Relaxed structures: I4/mmm In(001) on Pm-3n Cr3Si(100)

9 cells of In(001) on 5 of Cr3Si(100), with [010] along [012]; the film is strained by +0.7% and +0.7% in the plane and −1.2% along its normal. The learned potential PET-MAD placed the film on the substrate, for up to three pairs of terminations. DFT then relaxed up to 6 Å on each side of the interface, with the rest of the substrate held and the rest of the film rigid, and the same atoms of each slab alone.

The interface (Cr90In45Si30), relaxed in r2SCAN+rVV10:
165
Lattice="4.4659 8.9318 0 -8.9318 4.4659 0 0 0 38.4" pbc="T T F"
Si -0.002 0.002 7.584
Si -4.468 4.467 7.584
Si -0.002 4.467 7.584
Si -4.468 8.933 7.584
Si -0.002 8.933 7.584
Cr -6.703 3.417 7.817
Cr -2.237 3.416 7.817
Cr -6.701 5.51 7.819
Cr -2.235 5.51 7.819
Cr 2.231 5.51 7.819
Cr -6.703 7.882 7.817
Cr -2.237 7.882 7.817
Cr 2.229 7.882 7.817
Cr -2.235 9.976 7.819
Cr 2.231 9.976 7.819
Cr -4.463 2.234 8.588
Cr 0.003 2.234 8.588
Cr -4.463 6.7 8.588
Cr 0.003 6.7 8.588
Cr -4.463 11.166 8.588
Si -2.232 2.234 9.908
Cr -7.84 4.467 9.866
Cr -5.559 4.467 9.866
Cr -3.374 4.467 9.866
Cr -1.093 4.467 9.866
Cr 1.092 4.467 9.866
Si -6.698 6.7 9.908
Si -2.232 6.7 9.908
Si 2.234 6.7 9.908
Cr -5.559 8.933 9.866
Cr -3.374 8.933 9.866
Cr -1.093 8.933 9.866
Cr 1.092 8.933 9.866
Cr 3.373 8.933 9.866
Si -2.232 11.166 9.908
Cr -4.465 2.234 10.94
Cr 0.001 2.234 10.94
Cr -4.465 6.7 10.94
Cr 0.001 6.7 10.94
Cr -4.465 11.166 10.94
Si 0 0.002 12.089
Cr -6.699 3.361 12.089
Cr -2.233 3.361 12.089
Si -4.466 4.468 12.089
Si 0 4.468 12.089
Cr -6.699 5.573 12.089
Cr -2.233 5.573 12.089
Cr 2.233 5.573 12.089
Cr -6.699 7.827 12.089
Cr -2.233 7.827 12.089
Cr 2.233 7.827 12.089
Si -4.466 8.934 12.089
Si 0 8.934 12.089
Cr -2.233 10.039 12.089
Cr 2.233 10.039 12.089
Cr -4.466 2.233 13.193
Cr 0 2.233 13.193
Cr -4.466 6.699 13.193
Cr 0 6.699 13.193
Cr -4.466 11.165 13.193
Si -2.233 2.233 14.309
Cr -7.815 4.466 14.309
Cr -5.582 4.466 14.309
Cr -3.349 4.466 14.309
Cr -1.117 4.466 14.309
Cr 1.117 4.466 14.309
Si -6.699 6.699 14.309
Si -2.233 6.699 14.309
Si 2.233 6.699 14.309
Cr -5.582 8.932 14.309
Cr -3.349 8.932 14.309
Cr -1.116 8.932 14.309
Cr 1.117 8.932 14.309
Cr 3.349 8.932 14.309
Si -2.233 11.165 14.309
Cr -4.464 2.233 15.409
Cr -0.004 2.232 15.409
Cr -4.463 6.699 15.406
Cr -0.001 6.697 15.405
Cr -4.465 11.167 15.404
Cr -6.695 3.357 16.537
Cr -2.238 5.579 16.549
Cr 2.229 5.574 16.532
Cr -6.697 7.806 16.549
Cr -2.23 7.82 16.542
Cr 2.235 7.812 16.547
Cr -2.23 10.053 16.547
Si -0.001 0.004 16.559
Cr -2.229 3.35 16.558
Si -4.46 4.463 16.561
Si -0.003 4.463 16.564
Cr -6.699 5.595 16.553
Si -4.458 8.931 16.553
Si 0.005 8.932 16.564
Cr 2.232 10.04 16.55
Cr -4.464 2.231 17.697
Cr -0.002 2.233 17.698
Cr -4.465 6.698 17.69
Cr -0.002 6.698 17.682
Cr -4.464 11.165 17.675
Cr -5.614 4.5 18.748
Cr -5.625 8.921 18.725
Si -2.24 2.193 18.812
Cr -7.775 4.482 18.753
Cr -3.304 4.458 18.799
Cr -1.167 4.466 18.79
Cr 1.144 4.452 18.764
Si -2.227 6.713 18.794
Si 2.236 6.656 18.787
Cr -3.302 8.945 18.78
Cr 1.155 8.898 18.802
Cr 3.318 8.915 18.784
Cr -1.167 8.957 18.755
Si -2.231 11.205 18.798
Si -6.703 6.706 18.896
Cr -4.481 2.243 19.83
Cr -0.017 2.269 19.814
Cr -4.448 6.675 19.796
Cr 0.024 6.733 19.799
Cr -4.461 11.17 19.793
In -4.829 8.913 21.32
In -8.626 4.525 21.368
In -4.824 4.453 21.38
In 0.216 4.556 21.393
In -0.018 8.954 21.405
In -2.213 2.683 21.475
In -2.211 6.578 21.488
In 2.358 7.244 21.463
In -2.352 10.821 21.521
In 0.977 2.391 23.239
In -4.88 6.647 23.349
In 0.229 10.998 23.718
In -6.926 3.814 23.917
In -2.274 4.739 23.921
In 1.493 5.794 23.869
In 2.948 9.299 23.881
In -1.167 7.966 24.033
In -4.015 9.692 24.031
In -1.903 2.75 26.267
In -4.88 4.239 26.267
In -7.857 5.727 26.267
In -0.414 5.727 26.267
In -3.391 7.216 26.267
In -6.369 8.705 26.267
In 1.075 8.705 26.267
In -1.903 10.193 26.267
In -4.88 11.682 26.267
In 0.331 3.489 28.595
In -2.646 4.978 28.595
In -5.623 6.466 28.595
In 1.82 6.466 28.595
In -1.157 7.955 28.595
In -4.135 9.444 28.595
In 3.309 9.444 28.595
In 0.331 10.932 28.595
In -2.646 12.421 28.595
In -1.901 2.749 30.924
In -4.879 4.237 30.924
In -7.856 5.726 30.924
In -0.413 5.726 30.924
In -3.39 7.215 30.924
In -6.367 8.703 30.924
In 1.076 8.703 30.924
In -1.901 10.192 30.924
In -4.879 11.681 30.924

The strained slab of I4/mmm In(001) alone (In45), relaxed in r2SCAN+rVV10:
45
Lattice="4.4659 8.9318 0 -8.9318 4.4659 0 0 0 22.4" pbc="T T F"
In -1.897 2.696 6.371
In -4.875 4.179 6.374
In -7.846 5.684 6.369
In -0.411 5.677 6.371
In -3.393 7.157 6.375
In -6.362 8.658 6.375
In 1.081 8.654 6.376
In -1.907 10.143 6.369
In -4.882 11.64 6.375
In 0.351 3.445 8.819
In -2.627 4.924 8.823
In -5.603 6.42 8.825
In 1.833 6.421 8.825
In -1.147 7.909 8.818
In -4.118 9.403 8.822
In 3.33 9.403 8.825
In 0.345 10.88 8.822
In -2.629 12.379 8.819
In -1.861 2.702 11.202
In -4.839 4.19 11.202
In -7.816 5.679 11.202
In -0.373 5.679 11.202
In -3.35 7.168 11.202
In -6.327 8.656 11.202
In 1.116 8.656 11.202
In -1.862 10.145 11.202
In -4.839 11.633 11.202
In 0.372 3.441 13.53
In -2.605 4.929 13.53
In -5.582 6.418 13.53
In 1.861 6.418 13.53
In -1.116 7.906 13.53
In -4.093 9.395 13.53
In 3.35 9.395 13.53
In 0.372 10.884 13.53
In -2.605 12.372 13.53
In -1.86 2.7 15.86
In -4.838 4.189 15.86
In -7.815 5.678 15.86
In -0.372 5.677 15.86
In -3.349 7.166 15.86
In -6.326 8.655 15.86
In 1.117 8.655 15.86
In -1.86 10.143 15.86
In -4.838 11.632 15.86

The interface (Cr90In45Si30), relaxed in r2SCAN+rVV10:
165
Lattice="4.4659 8.9318 0 -8.9318 4.4659 0 0 0 38.4" pbc="T T F"
Cr 0.002 2.225 7.375
Cr -4.464 6.691 7.375
Cr 0.002 6.691 7.375
Cr -4.464 11.157 7.375
Cr 0.002 11.157 7.375
Si -2.232 2.236 8.261
Cr -7.916 4.468 8.326
Cr -5.481 4.468 8.325
Cr -3.45 4.468 8.326
Cr -1.015 4.468 8.325
Cr 1.016 4.468 8.326
Si -6.698 6.702 8.261
Si -2.232 6.702 8.261
Si 2.234 6.702 8.261
Cr -5.481 8.934 8.325
Cr -3.45 8.934 8.326
Cr -1.015 8.934 8.325
Cr 1.016 8.934 8.326
Cr 3.451 8.934 8.325
Si -2.232 11.168 8.261
Cr -4.466 2.234 9.382
Cr 0 2.234 9.382
Cr -4.466 6.699 9.382
Cr 0 6.699 9.382
Cr -4.466 11.165 9.382
Cr -2.234 1.121 10.533
Cr -2.234 3.345 10.533
Cr -6.7 5.587 10.533
Cr -2.234 5.587 10.533
Cr 2.232 5.587 10.533
Cr -6.7 7.811 10.533
Cr -2.234 7.811 10.533
Cr 2.232 7.811 10.533
Cr -2.234 10.053 10.533
Cr -2.234 12.277 10.533
Si -0.001 0.001 10.571
Si -4.467 4.466 10.571
Si -0.001 4.466 10.571
Si -4.467 8.932 10.571
Si -0.001 8.932 10.571
Cr 0.001 2.231 11.704
Cr -4.465 6.697 11.704
Cr 0.001 6.697 11.704
Cr -4.465 11.163 11.704
Cr 0.001 11.163 11.704
Si -2.233 2.233 12.768
Cr -7.815 4.466 12.768
Cr -5.582 4.466 12.768
Cr -3.349 4.466 12.768
Cr -1.117 4.466 12.768
Cr 1.117 4.466 12.768
Si -6.699 6.699 12.768
Si -2.233 6.699 12.768
Si 2.233 6.699 12.768
Cr -5.582 8.932 12.768
Cr -3.349 8.932 12.768
Cr -1.116 8.932 12.768
Cr 1.117 8.932 12.768
Cr 3.349 8.932 12.768
Si -2.233 11.165 12.768
Cr -4.466 2.233 13.884
Cr 0 2.233 13.884
Cr -4.466 6.699 13.884
Cr 0 6.699 13.884
Cr -4.466 11.165 13.884
Si 0 0 15.008
Cr -2.231 1.121 15.005
Cr -2.236 3.345 15.003
Si -4.467 4.466 15.008
Si 0 4.465 15.008
Cr -6.698 5.587 15.003
Cr -2.231 5.584 15
Cr 2.236 5.587 15.005
Cr -6.702 7.812 15.004
Cr -2.235 7.814 15
Cr 2.231 7.811 15.005
Si -4.466 8.933 15.008
Si 0.001 8.932 15.008
Cr -2.23 10.052 15.003
Cr -2.235 12.277 15.004
Cr -4.466 2.233 16.197
Cr -0.001 2.233 16.196
Cr -4.469 6.699 16.192
Cr 0.003 6.699 16.193
Cr -4.466 11.165 16.196
Si -2.233 2.239 17.248
Cr -7.799 4.463 17.218
Cr -5.6 4.464 17.22
Cr -3.336 4.465 17.22
Cr -1.132 4.469 17.218
Cr 1.132 4.464 17.221
Si -6.699 6.696 17.245
Si -2.233 6.7 17.224
Si 2.232 6.7 17.25
Cr -5.598 8.933 17.222
Cr -3.334 8.929 17.22
Cr -1.131 8.933 17.221
Cr 1.134 8.934 17.221
Cr 3.332 8.934 17.219
Si -2.233 11.159 17.245
Cr -4.466 2.232 18.424
Cr 0.003 2.235 18.422
Cr -4.466 6.694 18.417
Cr -0.001 6.703 18.418
Cr -4.468 11.162 18.423
Si 0 0 19.371
Si -4.475 4.461 19.376
Si -0.009 4.475 19.372
Cr -2.247 5.593 19.418
Cr -6.699 7.829 19.446
Cr -2.22 7.802 19.428
Si -4.457 8.921 19.373
Si 0.006 8.937 19.379
Cr 2.238 10.042 19.438
Cr -2.24 12.281 19.435
Cr -2.242 3.357 19.469
Cr -6.699 5.579 19.459
Cr 2.233 5.566 19.457
Cr 2.232 7.822 19.461
Cr -2.226 10.045 19.465
In -4.472 2.24 21.215
In -0.056 2.263 21.178
In -4.551 6.689 21.196
In 0.085 6.706 21.198
In -4.432 11.133 21.18
In -6.832 4.472 22.022
In -2.231 4.64 21.995
In -2.234 8.786 22.002
In 2.346 8.919 22.038
In -6.713 8.897 22.078
In -1.684 2.391 23.916
In -4.512 4.099 23.905
In 2.975 6.619 23.891
In -7.534 6.726 23.918
In 0.028 9.414 23.915
In -2.846 11.05 23.934
In -0.579 6.089 24.097
In -3.977 7.428 24.087
In -1.513 0.814 26.417
In -4.491 2.303 26.417
In -7.468 3.792 26.417
In -0.025 3.792 26.417
In -3.002 5.28 26.417
In -5.979 6.769 26.417
In 1.464 6.769 26.417
In -1.513 8.257 26.417
In -4.49 9.746 26.417
In 0.721 1.553 28.745
In -2.256 3.042 28.745
In -5.234 4.53 28.745
In 2.209 4.53 28.745
In -0.768 6.019 28.745
In -3.745 7.508 28.745
In 3.698 7.508 28.745
In 0.721 8.996 28.745
In -2.256 10.485 28.745
In -1.512 0.813 31.075
In -4.489 2.302 31.075
In -7.466 3.79 31.075
In -0.023 3.79 31.075
In -3.001 5.279 31.075
In -5.978 6.768 31.075
In 1.465 6.768 31.075
In -1.512 8.256 31.075
In -4.489 9.745 31.075
